Relaxed structures from a DFT study of the Σ33 (225)[1-10] symmetric tilt grain boundary in fcc Ag

They can include metastable forms and reference structures, such as a clean host or a free molecule. Learned potentials proposed many of the starting structures, and made any amorphous part.

One form of the boundary (Ag76), relaxed in r2SCAN:
76
Lattice="2.9027 0 0 0 16.6748 0 0 0 27.4524" pbc="T T T"
Ag 2.177 4.788 1.045
Ag 2.177 14.367 1.047
Ag 0.726 0.112 1.052
Ag 0.726 9.558 1.07
Ag 0.726 12.174 2.23
Ag 0.726 2.649 2.309
Ag 2.177 7.38 2.261
Ag 0.726 14.841 3.427
Ag 2.177 10.033 3.54
Ag 0.726 5.232 3.577
Ag 2.177 0.577 3.728
Ag 2.177 12.672 4.623
Ag 0.726 7.869 4.685
Ag 2.177 3.107 4.857
Ag 2.177 15.283 5.865
Ag 0.726 10.569 6.022
Ag 2.177 5.757 6.097
Ag 0.726 1.008 6.493
Ag 2.177 12.843 7.349
Ag 0.726 8.064 7.406
Ag 2.177 3.22 7.615
Ag 0.726 15.138 8.342
Ag 2.177 10.319 8.543
Ag 0.726 5.523 8.605
Ag 2.177 0.694 9.307
Ag 0.726 12.591 9.795
Ag 2.177 7.797 9.854
Ag 0.726 3.005 10.043
Ag 2.177 14.852 10.88
Ag 0.726 10.046 11.039
Ag 2.177 5.279 11.091
Ag 0.726 0.335 12.068
Ag 0.726 7.499 12.322
Ag 2.177 12.275 12.267
Ag 2.177 2.724 12.421
Ag 0.726 14.466 13.45
Ag 0.726 4.944 13.544
Ag 2.177 9.704 13.522
Ag 0.726 2.308 14.773
Ag 2.177 7.116 14.796
Ag 0.726 11.887 14.772
Ag 2.177 16.563 14.778
Ag 2.177 4.501 15.957
Ag 0.726 9.295 15.987
Ag 2.177 14.025 16.035
Ag 2.177 1.833 17.153
Ag 0.726 6.642 17.266
Ag 2.177 11.442 17.303
Ag 0.726 16.098 17.454
Ag 0.726 4.003 18.349
Ag 2.177 8.806 18.411
Ag 0.726 13.567 18.583
Ag 0.726 1.392 19.591
Ag 2.177 6.106 19.748
Ag 0.726 10.918 19.823
Ag 2.177 15.667 20.22
Ag 0.726 3.832 21.075
Ag 2.177 8.611 21.132
Ag 0.726 13.455 21.341
Ag 2.177 1.537 22.068
Ag 0.726 6.356 22.269
Ag 2.177 11.151 22.331
Ag 0.726 15.98 23.033
Ag 2.177 4.083 23.521
Ag 0.726 8.878 23.58
Ag 2.177 13.669 23.769
Ag 0.726 1.823 24.606
Ag 2.177 6.629 24.765
Ag 0.726 11.396 24.817
Ag 2.177 16.34 25.795
Ag 0.726 4.4 25.993
Ag 2.177 9.176 26.048
Ag 0.726 13.951 26.147
Ag 2.177 2.209 27.176
Ag 0.726 6.971 27.248
Ag 2.177 11.731 27.27

One form of the boundary (Ag72), relaxed in r2SCAN:
72
Lattice="2.9027 0 0 0 16.6748 0 0 0 26.0878" pbc="T T T"
Ag 2.177 0.024 0.795
Ag 0.726 4.711 0.823
Ag 0.726 12.007 0.791
Ag 2.177 9.561 0.923
Ag 0.726 7.316 2.009
Ag 2.177 2.576 2.076
Ag 0.726 14.578 2.072
Ag 0.726 10.051 3.213
Ag 0.726 0.464 3.404
Ag 2.177 5.177 3.351
Ag 2.177 12.498 3.432
Ag 2.177 7.828 4.352
Ag 0.726 3.05 4.591
Ag 2.177 15.03 4.66
Ag 2.177 10.521 5.539
Ag 0.726 5.69 5.892
Ag 2.177 0.965 6.029
Ag 0.726 12.961 6.158
Ag 2.177 7.983 7.019
Ag 0.726 3.194 7.388
Ag 2.177 15.162 7.476
Ag 0.726 10.344 7.894
Ag 2.177 5.409 8.515
Ag 0.726 0.693 8.664
Ag 2.177 12.648 8.776
Ag 0.726 7.729 9.359
Ag 2.177 2.904 9.949
Ag 0.726 14.859 10.019
Ag 2.177 10.084 10.274
Ag 0.726 5.091 11.175
Ag 2.177 0.373 11.258
Ag 0.726 12.337 11.329
Ag 2.177 7.488 11.675
Ag 0.726 2.54 12.528
Ag 2.177 14.508 12.57
Ag 0.726 9.777 12.673
Ag 2.177 4.667 13.835
Ag 0.726 16.651 13.839
Ag 2.177 11.963 13.867
Ag 0.726 7.114 13.967
Ag 2.177 2.096 15.116
Ag 2.177 9.359 15.053
Ag 0.726 14.099 15.12
Ag 2.177 6.624 16.257
Ag 0.726 11.498 16.395
Ag 2.177 16.211 16.448
Ag 0.726 4.177 16.476
Ag 0.726 8.847 17.396
Ag 2.177 13.624 17.635
Ag 0.726 1.645 17.704
Ag 0.726 6.154 18.583
Ag 2.177 10.985 18.936
Ag 0.726 15.709 19.072
Ag 2.177 3.714 19.202
Ag 0.726 8.692 20.063
Ag 2.177 13.481 20.432
Ag 0.726 1.513 20.52
Ag 2.177 6.331 20.938
Ag 0.726 11.265 21.559
Ag 2.177 15.981 21.708
Ag 0.726 4.027 21.82
Ag 2.177 8.946 22.403
Ag 0.726 13.771 22.993
Ag 2.177 1.816 23.063
Ag 0.726 6.59 23.318
Ag 2.177 11.584 24.219
Ag 0.726 16.301 24.302
Ag 2.177 4.338 24.373
Ag 0.726 9.187 24.719
Ag 0.726 2.166 25.614
Ag 2.177 14.135 25.572
Ag 2.177 6.898 25.717

One form of the boundary (Ag76), relaxed in r2SCAN:
76
Lattice="2.9027 0 0 0 16.6748 0 0 0 27.6032" pbc="T T T"
Ag 2.177 10.253 0.149
Ag 0.726 15.049 0.157
Ag 2.177 3.142 0.318
Ag 2.177 12.832 1.379
Ag 0.726 0.953 1.479
Ag 0.726 8.142 1.479
Ag 2.177 5.735 1.617
Ag 2.177 15.444 2.625
Ag 0.726 10.672 2.727
Ag 0.726 3.541 2.761
Ag 0.726 13.273 3.813
Ag 2.177 1.375 3.964
Ag 0.726 6.199 4.005
Ag 2.177 8.648 4.215
Ag 0.726 15.855 5.07
Ag 2.177 3.965 5.182
Ag 2.177 11.24 5.308
Ag 2.177 6.733 6.419
Ag 0.726 1.708 6.487
Ag 0.726 13.496 6.563
Ag 0.726 9.242 6.987
Ag 0.726 4.417 7.547
Ag 2.177 16.026 7.532
Ag 2.177 11.56 8.148
Ag 2.177 2.24 8.93
Ag 0.726 6.956 8.871
Ag 0.726 14.085 9.229
Ag 2.177 9.208 9.834
Ag 0.726 4.482 10.286
Ag 2.177 16.39 10.303
Ag 0.726 11.533 10.619
Ag 2.177 6.74 11.392
Ag 0.726 1.941 11.459
Ag 2.177 13.837 11.668
Ag 0.726 8.931 12.54
Ag 2.177 4.193 12.732
Ag 0.726 16.083 12.796
Ag 2.177 11.293 13.036
Ag 2.177 1.625 13.959
Ag 0.726 6.421 13.95
Ag 0.726 13.532 14.119
Ag 0.726 3.843 15.18
Ag 2.177 8.533 15.281
Ag 2.177 15.722 15.28
Ag 0.726 10.939 15.418
Ag 0.726 1.231 16.426
Ag 2.177 6.003 16.529
Ag 2.177 13.133 16.562
Ag 2.177 3.402 17.615
Ag 2.177 10.476 17.807
Ag 0.726 15.3 17.766
Ag 0.726 8.027 18.017
Ag 2.177 0.82 18.872
Ag 0.726 12.71 18.984
Ag 0.726 5.434 19.109
Ag 0.726 9.942 20.221
Ag 2.177 14.967 20.289
Ag 2.177 3.178 20.364
Ag 2.177 7.433 20.789
Ag 0.726 0.649 21.333
Ag 2.177 12.257 21.349
Ag 0.726 5.115 21.95
Ag 2.177 9.718 22.672
Ag 0.726 14.435 22.731
Ag 2.177 2.59 23.03
Ag 0.726 7.467 23.635
Ag 0.726 0.285 24.105
Ag 2.177 12.192 24.088
Ag 2.177 5.142 24.421
Ag 0.726 9.935 25.193
Ag 2.177 14.734 25.26
Ag 0.726 2.837 25.47
Ag 2.177 7.744 26.342
Ag 0.726 12.481 26.534
Ag 2.177 0.592 26.597
Ag 0.726 5.382 26.838

One form of the boundary (Ag72), relaxed in r2SCAN:
72
Lattice="2.9027 0 0 0 16.6748 0 0 0 26.1266" pbc="T T T"
Ag 2.177 11.832 0.599
Ag 0.726 16.546 0.606
Ag 2.177 4.562 0.734
Ag 0.726 9.402 0.909
Ag 0.726 2.417 1.95
Ag 2.177 14.39 1.885
Ag 2.177 7.14 1.969
Ag 2.177 0.265 3.18
Ag 2.177 9.839 3.199
Ag 0.726 12.289 3.233
Ag 0.726 5.001 3.287
Ag 0.726 7.631 4.326
Ag 2.177 2.867 4.487
Ag 0.726 14.803 4.47
Ag 0.726 10.447 5.475
Ag 0.726 0.685 5.708
Ag 2.177 5.536 5.881
Ag 2.177 12.88 6.096
Ag 0.726 3.166 6.992
Ag 0.726 7.96 6.971
Ag 0.726 15.138 7.349
Ag 2.177 10.364 7.84
Ag 2.177 0.874 8.356
Ag 0.726 5.512 8.492
Ag 0.726 12.69 8.72
Ag 2.177 7.838 9.341
Ag 0.726 2.997 9.826
Ag 2.177 14.981 9.865
Ag 0.726 10.185 10.242
Ag 0.726 0.488 11.061
Ag 2.177 5.201 11.05
Ag 2.177 12.459 11.26
Ag 0.726 7.58 11.667
Ag 2.177 2.665 12.383
Ag 0.726 14.649 12.439
Ag 2.177 9.898 12.638
Ag 2.177 0.129 13.669
Ag 0.726 4.843 13.662
Ag 0.726 12.112 13.797
Ag 2.177 7.273 13.972
Ag 0.726 2.285 14.949
Ag 0.726 9.535 15.033
Ag 2.177 14.257 15.013
Ag 0.726 16.41 16.244
Ag 2.177 4.385 16.296
Ag 0.726 6.836 16.262
Ag 2.177 11.674 16.35
Ag 2.177 9.044 17.389
Ag 2.177 1.872 17.533
Ag 0.726 13.808 17.55
Ag 2.177 6.227 18.538
Ag 2.177 15.989 18.771
Ag 0.726 11.139 18.945
Ag 0.726 3.795 19.159
Ag 2.177 8.715 20.034
Ag 2.177 13.509 20.056
Ag 2.177 1.537 20.413
Ag 0.726 6.311 20.903
Ag 0.726 15.8 21.419
Ag 2.177 11.162 21.555
Ag 2.177 3.985 21.783
Ag 0.726 8.836 22.404
Ag 0.726 1.693 22.928
Ag 2.177 13.678 22.889
Ag 2.177 6.49 23.305
Ag 0.726 11.473 24.114
Ag 2.177 16.187 24.124
Ag 0.726 4.215 24.323
Ag 2.177 9.095 24.73
Ag 0.726 14.01 25.446
Ag 2.177 2.025 25.502
Ag 0.726 6.777 25.702

One form of the boundary (Ag74), relaxed in r2SCAN:
74
Lattice="2.9027 0 0 0 16.6748 0 0 0 26.8948" pbc="T T T"
Ag 1.451 16.447 0.789
Ag 0 4.493 0.928
Ag 1.451 9.299 1.018
Ag 1.451 2.308 2.142
Ag 0 14.339 2.114
Ag 0 7.069 2.25
Ag 1.451 11.911 2.296
Ag 0 0.197 3.442
Ag 1.451 4.863 3.423
Ag 0 9.68 3.409
Ag 0 12.407 4.616
Ag 1.451 7.512 4.704
Ag 0 2.726 4.771
Ag 1.451 14.831 4.845
Ag 1.451 10.203 5.753
Ag 0 5.334 5.873
Ag 1.451 0.644 6.114
Ag 1.451 12.884 6.989
Ag 0 8.068 7.14
Ag 1.451 3.242 7.405
Ag 0 15.287 7.688
Ag 1.451 10.408 8.436
Ag 0 5.517 8.599
Ag 1.451 0.792 8.972
Ag 0 12.744 9.415
Ag 1.451 7.84 9.603
Ag 0 2.999 10.085
Ag 1.451 15.012 10.388
Ag 0 10.182 10.829
Ag 1.451 5.289 11.023
Ag 0 0.545 11.596
Ag 1.451 12.491 11.885
Ag 0 7.631 12.042
Ag 1.451 2.723 12.8
Ag 0 14.726 12.996
Ag 1.451 9.93 13.248
Ag 0 5.085 13.405
Ag 1.451 0.228 14.237
Ag 0 12.182 14.375
Ag 1.451 7.376 14.466
Ag 0 2.336 15.561
Ag 1.451 14.366 15.589
Ag 1.451 4.764 15.743
Ag 0 9.606 15.698
Ag 0 6.995 16.857
Ag 1.451 11.812 16.871
Ag 0 16.478 16.889
Ag 0 4.268 18.064
Ag 1.451 9.163 18.151
Ag 0 13.949 18.218
Ag 1.451 1.844 18.292
Ag 1.451 6.472 19.2
Ag 0 11.341 19.321
Ag 1.451 16.03 19.561
Ag 1.451 3.791 20.437
Ag 0 8.606 20.587
Ag 1.451 13.433 20.852
Ag 0 1.388 21.135
Ag 1.451 6.267 21.884
Ag 0 11.158 22.046
Ag 1.451 15.883 22.419
Ag 0 3.931 22.863
Ag 1.451 8.835 23.05
Ag 0 13.675 23.533
Ag 1.451 1.663 23.835
Ag 0 6.493 24.276
Ag 1.451 11.386 24.471
Ag 0 16.13 25.043
Ag 1.451 4.184 25.332
Ag 0 9.044 25.49
Ag 1.451 13.952 26.247
Ag 0 1.949 26.444
Ag 1.451 6.744 26.695
Ag 0 11.59 26.852

The cleaved cell (Ag72), relaxed in r2SCAN:
72
Lattice="2.9027 0 0 0 16.6748 0 0 0 39.1266" pbc="T T F"
Ag 0.727 8.518 6.623
Ag 2.179 6.017 6.979
Ag 0.727 3.559 7.699
Ag 2.179 10.815 7.689
Ag 0.727 15.752 7.929
Ag 2.179 1.311 8.922
Ag 0.727 13.037 8.874
Ag 2.179 8.251 9.014
Ag 0.727 5.803 9.413
Ag 0.727 10.474 10.178
Ag 2.179 15.18 10.264
Ag 0.727 3.222 10.51
Ag 0.727 7.847 11.443
Ag 2.179 12.609 11.458
Ag 0.727 0.633 11.557
Ag 2.179 5.363 11.842
Ag 2.179 10.018 12.661
Ag 0.727 14.732 12.773
Ag 2.179 2.747 12.966
Ag 2.179 7.377 13.896
Ag 0.727 12.143 13.986
Ag 2.179 0.163 14.101
Ag 0.727 4.89 14.306
Ag 0.727 9.542 15.132
Ag 2.179 14.252 15.291
Ag 0.727 2.286 15.443
Ag 0.727 6.883 16.348
Ag 2.179 11.651 16.525
Ag 0.727 16.387 16.615
Ag 2.179 4.401 16.815
Ag 2.179 9.039 17.567
Ag 0.727 13.779 17.786
Ag 2.179 1.865 17.941
Ag 2.179 6.363 18.778
Ag 0.727 11.113 19.103
Ag 2.179 15.98 19.093
Ag 0.727 3.889 19.518
Ag 2.179 13.478 20.245
Ag 2.179 8.723 20.285
Ag 2.179 1.573 20.745
Ag 0.727 6.352 21.228
Ag 2.179 11.123 21.674
Ag 0.727 15.809 21.666
Ag 2.179 4.04 22.132
Ag 0.727 8.828 22.75
Ag 2.179 13.634 23.019
Ag 0.727 1.731 23.223
Ag 2.179 6.524 23.719
Ag 0.727 11.365 24.14
Ag 2.179 16.151 24.288
Ag 0.727 4.243 24.686
Ag 2.179 9.07 25.201
Ag 0.727 13.898 25.505
Ag 2.179 1.98 25.751
Ag 0.727 6.776 26.208
Ag 2.179 11.608 26.616
Ag 0.727 16.396 26.849
Ag 2.179 4.494 27.218
Ag 0.727 9.3 27.668
Ag 2.179 14.113 28.009
Ag 0.727 2.23 28.275
Ag 2.179 6.972 28.708
Ag 0.727 11.838 29.099
Ag 2.179 16.592 29.348
Ag 0.727 4.732 29.81
Ag 2.179 9.51 30.119
Ag 0.727 14.334 30.573
Ag 2.179 2.481 30.772
Ag 0.727 7.242 31.172
Ag 2.179 12.073 31.582
Ag 0.727 0.234 31.742
Ag 0.727 9.791 32.504

The cleaved cell (Ag72), relaxed in r2SCAN:
72
Lattice="2.9027 0 0 0 16.6748 0 0 0 39.1266" pbc="T T F"
Ag 2.179 8.753 6.511
Ag 0.727 6.248 6.896
Ag 0.727 11.069 7.536
Ag 2.179 3.752 7.57
Ag 0.727 1.323 8.509
Ag 2.179 13.32 8.709
Ag 0.727 8.488 8.896
Ag 2.179 6.013 9.336
Ag 0.727 15.555 9.88
Ag 2.179 10.775 10.015
Ag 0.727 3.571 10.053
Ag 2.179 1.146 11.13
Ag 0.727 13.007 11.217
Ag 2.179 8.217 11.319
Ag 0.727 5.782 11.765
Ag 2.179 15.186 12.445
Ag 0.727 10.423 12.494
Ag 0.727 3.155 12.781
Ag 2.179 12.584 13.725
Ag 0.727 0.583 13.784
Ag 0.727 7.802 13.778
Ag 2.179 5.305 14.17
Ag 2.179 9.977 14.969
Ag 0.727 14.695 15.003
Ag 2.179 2.685 15.24
Ag 2.179 7.322 16.22
Ag 2.179 0.107 16.348
Ag 0.727 12.104 16.253
Ag 0.727 4.83 16.615
Ag 0.727 9.493 17.429
Ag 2.179 14.205 17.54
Ag 0.727 2.227 17.716
Ag 0.727 6.835 18.661
Ag 2.179 11.603 18.79
Ag 0.727 16.329 18.862
Ag 2.179 4.347 19.111
Ag 2.179 8.998 19.869
Ag 0.727 13.725 20.043
Ag 2.179 1.801 20.213
Ag 2.179 6.314 21.084
Ag 2.179 15.922 21.345
Ag 0.727 11.067 21.378
Ag 0.727 3.837 21.772
Ag 2.179 13.418 22.501
Ag 2.179 8.679 22.587
Ag 2.179 1.518 23
Ag 0.727 6.316 23.529
Ag 0.727 15.746 23.909
Ag 2.179 11.074 23.961
Ag 2.179 3.994 24.386
Ag 0.727 8.797 25.066
Ag 2.179 13.581 25.278
Ag 0.727 1.684 25.465
Ag 2.179 6.498 26.01
Ag 0.727 11.317 26.439
Ag 2.179 16.098 26.515
Ag 0.727 4.197 26.922
Ag 2.179 9.031 27.543
Ag 0.727 13.833 27.761
Ag 2.179 1.915 27.981
Ag 0.727 6.735 28.49
Ag 2.179 11.517 28.929
Ag 0.727 16.345 29.069
Ag 2.179 4.395 29.41
Ag 0.727 9.271 30.095
Ag 2.179 14.065 30.222
Ag 0.727 2.155 30.557
Ag 2.179 6.975 30.962
Ag 0.727 11.82 31.379
Ag 2.179 16.607 31.579
Ag 0.727 4.691 31.812
Ag 0.727 14.375 32.615

The cleaved cell (Ag72), relaxed in r2SCAN under constraints:
72
Lattice="2.9027 0 0 0 16.6748 0 0 0 39.1266" pbc="T T F"
Ag 2.177 5.476 6.651
Ag 0.726 7.944 7.112
Ag 0.726 3.119 7.488
Ag 0.726 15.362 7.928
Ag 2.177 10.353 7.993
Ag 2.177 0.973 8.841
Ag 0.726 12.689 9.014
Ag 0.726 5.548 9.059
Ag 2.177 7.939 9.55
Ag 0.726 3.025 10.293
Ag 2.177 14.93 10.283
Ag 0.726 10.234 10.503
Ag 0.726 0.473 11.463
Ag 2.177 5.247 11.517
Ag 2.177 12.439 11.628
Ag 0.726 7.656 11.939
Ag 2.177 2.665 12.744
Ag 0.726 14.649 12.8
Ag 2.177 9.898 12.999
Ag 2.177 0.129 14.03
Ag 0.726 4.843 14.023
Ag 0.726 12.112 14.158
Ag 2.177 7.273 14.333
Ag 0.726 2.285 15.309
Ag 0.726 9.535 15.393
Ag 2.177 14.257 15.374
Ag 0.726 6.836 16.623
Ag 0.726 16.41 16.604
Ag 2.177 4.385 16.657
Ag 2.177 11.674 16.711
Ag 2.177 9.044 17.75
Ag 2.177 1.872 17.894
Ag 0.726 13.808 17.911
Ag 2.177 6.227 18.899
Ag 2.177 15.989 19.132
Ag 0.726 11.139 19.305
Ag 0.726 3.795 19.52
Ag 2.177 8.715 20.395
Ag 2.177 13.509 20.417
Ag 2.177 1.537 20.773
Ag 0.726 6.311 21.264
Ag 0.726 15.8 21.78
Ag 2.177 11.162 21.916
Ag 2.177 3.985 22.144
Ag 0.726 8.836 22.765
Ag 2.177 13.678 23.25
Ag 0.726 1.693 23.289
Ag 2.177 6.49 23.666
Ag 0.726 11.473 24.474
Ag 2.177 16.187 24.485
Ag 0.726 4.215 24.684
Ag 2.177 9.095 25.091
Ag 0.726 14.01 25.807
Ag 2.177 2.025 25.863
Ag 0.726 6.814 26.15
Ag 2.177 11.704 26.877
Ag 0.726 16.502 27.066
Ag 2.177 4.558 27.219
Ag 0.726 9.344 27.607
Ag 2.177 14.237 28.283
Ag 0.726 2.337 28.398
Ag 2.177 7.04 28.666
Ag 0.726 11.945 29.304
Ag 2.177 0.053 29.563
Ag 0.726 4.83 29.825
Ag 2.177 9.578 30.078
Ag 0.726 14.475 30.826
Ag 2.177 2.631 30.906
Ag 0.726 7.323 31.145
Ag 2.177 12.176 31.75
Ag 0.726 0.407 31.948
Ag 0.726 9.842 32.475

The cleaved cell (Ag72), relaxed in r2SCAN under constraints:
72
Lattice="2.9027 0 0 0 16.6748 0 0 0 39.1266" pbc="T T F"
Ag 0.726 7.99 6.54
Ag 0.726 15.294 7.264
Ag 2.177 10.354 7.359
Ag 0.726 5.509 8.204
Ag 2.177 0.834 8.335
Ag 0.726 12.649 8.357
Ag 2.177 7.833 8.902
Ag 0.726 3.019 9.484
Ag 2.177 14.884 9.629
Ag 0.726 10.17 9.838
Ag 2.177 5.21 10.734
Ag 0.726 0.485 10.819
Ag 2.177 12.407 10.951
Ag 0.726 7.617 11.287
Ag 2.177 2.665 12.058
Ag 0.726 14.649 12.114
Ag 2.177 9.898 12.313
Ag 2.177 0.129 13.344
Ag 0.726 4.843 13.337
Ag 0.726 12.112 13.472
Ag 2.177 7.273 13.647
Ag 0.726 2.285 14.624
Ag 0.726 9.535 14.708
Ag 2.177 14.257 14.688
Ag 0.726 6.836 15.938
Ag 0.726 16.41 15.919
Ag 2.177 4.385 15.971
Ag 2.177 11.674 16.025
Ag 2.177 9.044 17.064
Ag 2.177 1.872 17.208
Ag 0.726 13.808 17.225
Ag 2.177 6.227 18.213
Ag 2.177 15.989 18.446
Ag 0.726 11.139 18.62
Ag 0.726 3.795 18.835
Ag 2.177 8.715 19.709
Ag 2.177 13.509 19.731
Ag 2.177 1.537 20.088
Ag 0.726 6.311 20.578
Ag 0.726 15.8 21.095
Ag 2.177 11.162 21.23
Ag 2.177 3.985 21.458
Ag 0.726 8.836 22.079
Ag 0.726 1.693 22.603
Ag 2.177 13.678 22.564
Ag 2.177 6.49 22.98
Ag 0.726 11.473 23.789
Ag 2.177 16.187 23.799
Ag 0.726 4.215 23.998
Ag 2.177 9.095 24.405
Ag 0.726 14.01 25.121
Ag 2.177 2.025 25.178
Ag 0.726 6.821 25.46
Ag 2.177 11.716 26.19
Ag 0.726 16.501 26.378
Ag 2.177 4.565 26.527
Ag 0.726 9.369 26.925
Ag 2.177 14.246 27.597
Ag 0.726 2.325 27.707
Ag 2.177 7.09 27.972
Ag 0.726 11.957 28.623
Ag 2.177 0.051 28.905
Ag 0.726 4.853 29.056
Ag 2.177 9.585 29.409
Ag 0.726 14.488 30.149
Ag 2.177 2.591 30.186
Ag 0.726 7.349 30.543
Ag 2.177 12.199 31.072
Ag 0.726 0.365 31.361
Ag 2.177 5.141 31.573
Ag 0.726 9.877 31.812
Ag 0.726 2.917 32.587
